Relaxed structures: R-3m PdCoO2(0001) on I4/mcm TiSb2(110)

4 cells of PdCoO2(0001) on 1 of TiSb2(110), with [11-20] along [1-1-1]; the film is strained by +2.7% and −3.2% in the plane and +0.4% along its normal. The learned potential PET-MAD placed the film on the substrate, for up to three pairs of terminations. DFT then relaxed up to 6 Å on each side of the interface, with the rest of the substrate held and the rest of the film rigid, and the same atoms of each slab alone.

The interface (8 Co, 16 O, 8 Pd, 12 Sb and 6 Ti atoms), relaxed in r2SCAN+rVV10:
50
Lattice="5.5371 0 0 -2.5156 4.9327 0 0 0 38.4" pbc="T T F"
Sb 4.809 0.448 7.176
Sb 2.224 2.032 7.178
Sb -0.494 3.709 8.468
Ti 0.753 1.233 9.553
Ti 2.268 3.698 9.554
Sb 3.525 1.234 10.395
Sb 0.721 2.95 11.882
Sb -1.726 4.449 11.882
Sb 3.524 1.233 13.316
Ti 0.755 1.233 14.242
Ti 2.266 3.7 14.242
Sb -0.513 3.705 15.222
Sb 4.756 0.477 16.569
Sb 2.276 1.996 16.558
Sb -0.507 3.698 18.225
Ti 0.744 1.236 19.036
Ti 2.255 3.701 19.035
Sb 3.556 1.208 19.527
Pd -1.834 4.508 21.224
Pd -0.529 2.033 21.435
Pd 2.137 2.076 21.422
Pd 0.964 4.47 21.435
O -0.62 2.081 23.538
O 2.136 2.074 23.528
O -1.879 4.533 23.499
O 0.877 4.525 23.538
Co 0.735 1.23 24.485
Co 3.507 1.234 24.487
Co -0.524 3.703 24.492
Co 2.251 3.704 24.485
O 2.102 0.401 25.453
O 4.872 0.397 25.452
O 0.847 2.863 25.457
O 3.61 2.864 25.453
Pd 2.093 0.406 27.445
Pd 4.862 0.406 27.445
Pd 0.835 2.872 27.445
Pd 3.604 2.872 27.445
O 2.083 0.415 29.409
O 4.852 0.415 29.409
O 0.826 2.882 29.409
O 3.594 2.882 29.409
Co -0.578 2.046 30.402
Co 2.191 2.046 30.402
Co -1.836 4.512 30.402
Co 0.933 4.512 30.402
O 0.781 1.214 31.274
O 3.55 1.214 31.274
O -0.476 3.68 31.274
O 2.292 3.68 31.274

The slab of I4/mcm TiSb2(110) alone (12 Sb and 6 Ti atoms), relaxed in r2SCAN+rVV10:
18
Lattice="5.5371 0 0 -2.5156 4.9327 0 0 0 25.92" pbc="T T F"
Sb 4.809 0.448 6.607
Sb 2.224 2.032 6.609
Sb -0.494 3.709 7.898
Ti 0.753 1.233 8.984
Ti 2.268 3.698 8.985
Sb 3.525 1.234 9.826
Sb 0.721 2.95 11.312
Sb -1.726 4.449 11.312
Sb 3.524 1.233 12.747
Ti 0.755 1.233 13.673
Ti 2.266 3.7 13.673
Sb -0.502 3.7 14.605
Sb 4.734 0.491 16.006
Sb 2.308 1.976 16.007
Sb -0.507 3.699 17.788
Ti 0.749 1.233 18.293
Ti 2.262 3.697 18.291
Sb 3.512 1.225 19.411

The strained slab of R-3m PdCoO2(0001) alone (8 Co, 16 O and 8 Pd atoms), relaxed in r2SCAN+rVV10:
32
Lattice="5.5371 0 0 -2.5156 4.9327 0 0 0 23.04" pbc="T T F"
Pd -0.594 2.053 6.609
Pd 2.175 2.053 6.609
Pd -1.851 4.519 6.609
Pd 0.917 4.519 6.609
O -0.635 2.07 8.659
O 2.134 2.07 8.659
O -1.893 4.537 8.659
O 0.876 4.537 8.659
Co 0.73 1.234 9.622
Co 3.498 1.234 9.622
Co -0.528 3.7 9.621
Co 2.241 3.7 9.622
O 2.095 0.398 10.589
O 4.864 0.398 10.589
O 0.837 2.864 10.589
O 3.606 2.864 10.589
Pd 2.087 0.405 12.589
Pd 4.856 0.405 12.589
Pd 0.83 2.871 12.589
Pd 3.598 2.871 12.589
O 2.078 0.414 14.553
O 4.846 0.414 14.553
O 0.82 2.88 14.553
O 3.588 2.88 14.553
Co -0.584 2.045 15.546
Co 2.185 2.045 15.546
Co -1.841 4.511 15.546
Co 0.927 4.511 15.546
O 0.776 1.213 16.418
O 3.544 1.213 16.418
O -0.482 3.679 16.418
O 2.286 3.679 16.418

The interface (8 Co, 16 O, 8 Pd, 12 Sb and 6 Ti atoms), relaxed in r2SCAN+rVV10:
50
Lattice="5.5371 0 0 -2.5156 4.9327 0 0 0 38.4" pbc="T T F"
Sb 3.518 1.229 6.994
Ti 0.752 1.236 8.025
Ti 2.267 3.7 8.022
Sb -0.501 3.705 8.524
Sb 4.738 0.496 10.293
Sb 2.312 1.982 10.292
Sb -0.501 3.702 11.672
Ti 0.755 1.233 12.615
Ti 2.266 3.7 12.615
Sb 3.524 1.233 13.541
Sb 0.713 2.954 14.975
Sb -1.721 4.445 14.974
Sb 3.522 1.233 16.434
Ti 0.752 1.235 17.285
Ti 2.261 3.699 17.285
Sb -0.498 3.696 18.613
Sb 4.913 0.383 19.619
Sb 2.165 2.066 19.623
Pd -0.483 3.687 21.436
Pd 0.786 1.221 21.608
Pd 3.555 1.215 21.617
Pd 2.292 3.681 21.608
O -0.516 3.704 23.631
O 0.737 1.236 23.712
O 3.508 1.239 23.696
O 2.251 3.708 23.712
Co 2.103 0.398 24.645
Co 3.618 2.872 24.645
Co 4.872 0.402 24.671
Co 0.842 2.872 24.65
O -0.558 2.038 25.618
O 2.211 2.033 25.619
O -1.809 4.495 25.616
O 0.948 4.497 25.618
Pd -0.566 2.039 27.61
Pd 2.203 2.039 27.61
Pd -1.823 4.506 27.61
Pd 0.945 4.506 27.61
O -0.576 2.049 29.574
O 2.193 2.049 29.574
O -1.833 4.515 29.574
O 0.935 4.515 29.574
Co 0.79 1.213 30.566
Co 3.558 1.213 30.566
Co -0.468 3.679 30.566
Co 2.301 3.679 30.566
O 2.149 0.382 31.439
O 4.918 0.382 31.439
O 0.891 2.848 31.439
O 3.66 2.848 31.439

The slab of I4/mcm TiSb2(110) alone (12 Sb and 6 Ti atoms), relaxed in r2SCAN+rVV10:
18
Lattice="5.5371 0 0 -2.5156 4.9327 0 0 0 25.92" pbc="T T F"
Sb 3.518 1.229 6.619
Ti 0.752 1.236 7.65
Ti 2.267 3.7 7.647
Sb -0.501 3.705 8.149
Sb 4.738 0.496 9.918
Sb 2.312 1.982 9.917
Sb -0.501 3.702 11.297
Ti 0.755 1.233 12.24
Ti 2.266 3.7 12.24
Sb 3.524 1.233 13.166
Sb 0.717 2.954 14.589
Sb -1.727 4.451 14.591
Sb 3.518 1.236 16.115
Ti 0.746 1.244 16.921
Ti 2.268 3.702 16.921
Sb -0.49 3.732 17.938
Sb 4.828 0.419 19.345
Sb 2.192 2.035 19.347

The interface (8 Co, 16 O, 8 Pd, 12 Sb and 6 Ti atoms), relaxed in r2SCAN+rVV10:
50
Lattice="5.5371 0 0 -2.5156 4.9327 0 0 0 38.4" pbc="T T F"
Sb 4.809 0.448 7.248
Sb 2.224 2.032 7.25
Sb -0.494 3.709 8.54
Ti 0.753 1.233 9.626
Ti 2.268 3.698 9.626
Sb 3.525 1.234 10.467
Sb 0.721 2.95 11.954
Sb -1.726 4.449 11.954
Sb 3.524 1.233 13.388
Ti 0.755 1.233 14.315
Ti 2.266 3.7 14.315
Sb -0.505 3.699 15.256
Sb 4.767 0.469 16.636
Sb 2.274 1.996 16.63
Sb -0.512 3.698 18.224
Ti 0.741 1.232 19.123
Ti 2.255 3.697 19.122
Sb 3.515 1.225 19.43
O 0.758 1.185 21.158
O 2.295 3.693 21.158
O -0.497 3.678 21.3
O 3.534 1.209 21.419
Co 0.87 2.841 22.226
Co 2.112 0.352 22.292
Co 4.917 0.362 22.279
Co 3.651 2.864 22.292
O -0.511 2.009 23.224
O 2.222 2.012 23.23
O 0.984 4.448 23.224
O -1.791 4.47 23.229
Pd -0.535 2.012 25.227
Pd 2.221 2.012 25.226
Pd -1.801 4.476 25.232
Pd 0.969 4.468 25.227
O -0.553 2.015 27.217
O 2.215 2.015 27.217
O -1.811 4.482 27.217
O 0.958 4.482 27.217
Co 0.813 1.179 28.178
Co 3.581 1.179 28.178
Co -0.445 3.645 28.178
Co 2.324 3.645 28.178
O 2.178 0.343 29.121
O 4.947 0.343 29.121
O 0.92 2.809 29.121
O 3.689 2.809 29.121
Pd 2.179 0.361 31.187
Pd 4.948 0.361 31.187
Pd 0.921 2.827 31.187
Pd 3.69 2.827 31.187

The strained slab of R-3m PdCoO2(0001) alone (8 Co, 16 O and 8 Pd atoms), relaxed in r2SCAN+rVV10:
32
Lattice="5.5371 0 0 -2.5156 4.9327 0 0 0 23.04" pbc="T T F"
O 0.768 1.202 6.599
O 3.537 1.202 6.599
O -0.49 3.668 6.599
O 2.279 3.668 6.599
Co 2.126 0.37 7.482
Co 4.895 0.37 7.483
Co 0.868 2.837 7.482
Co 3.637 2.837 7.482
O -0.534 2 8.474
O 2.235 2 8.474
O -1.791 4.466 8.474
O 0.977 4.466 8.474
Pd -0.547 2.006 10.451
Pd 2.221 2.006 10.451
Pd -1.805 4.472 10.451
Pd 0.964 4.472 10.451
O -0.555 2.008 12.45
O 2.213 2.008 12.45
O -1.813 4.474 12.45
O 0.956 4.474 12.45
Co 0.811 1.171 13.411
Co 3.58 1.171 13.411
Co -0.447 3.638 13.411
Co 2.322 3.638 13.411
O 2.177 0.336 14.354
O 4.945 0.336 14.354
O 0.919 2.802 14.354
O 3.687 2.802 14.354
Pd 2.177 0.353 16.42
Pd 4.946 0.353 16.42
Pd 0.919 2.82 16.42
Pd 3.688 2.82 16.42
